Relaxed crystal structures

CaMo2Si2C (P4/mmm), relaxed in PBE:
{"group": "P4/mmm", "cell": {"a": 4.198, "c": 5.447}, "sites": [["Ca", "1a", 0, 0, 0], ["Mo", "2e", 0, 0.5, 0.5], ["Si", "2h", 0.5, 0.5, 0.2204], ["C", "1b", 0, 0, 0.5]]}

ThCr2Ge2C (P4/mmm), relaxed in PBE:
{"group": "P4/mmm", "cell": {"a": 4.065, "c": 5.441}, "sites": [["Th", "1a", 0, 0, 0], ["Cr", "2e", 0, 0.5, 0.5], ["Ge", "2h", 0.5, 0.5, 0.2317], ["C", "1b", 0, 0, 0.5]]}

ThV2Ge2C (P4/mmm), relaxed in PBE:
{"group": "P4/mmm", "cell": {"a": 4.126, "c": 5.565}, "sites": [["Th", "1a", 0, 0, 0], ["V", "2e", 0, 0.5, 0.5], ["Ge", "2h", 0.5, 0.5, 0.2251], ["C", "1b", 0, 0, 0.5]]}
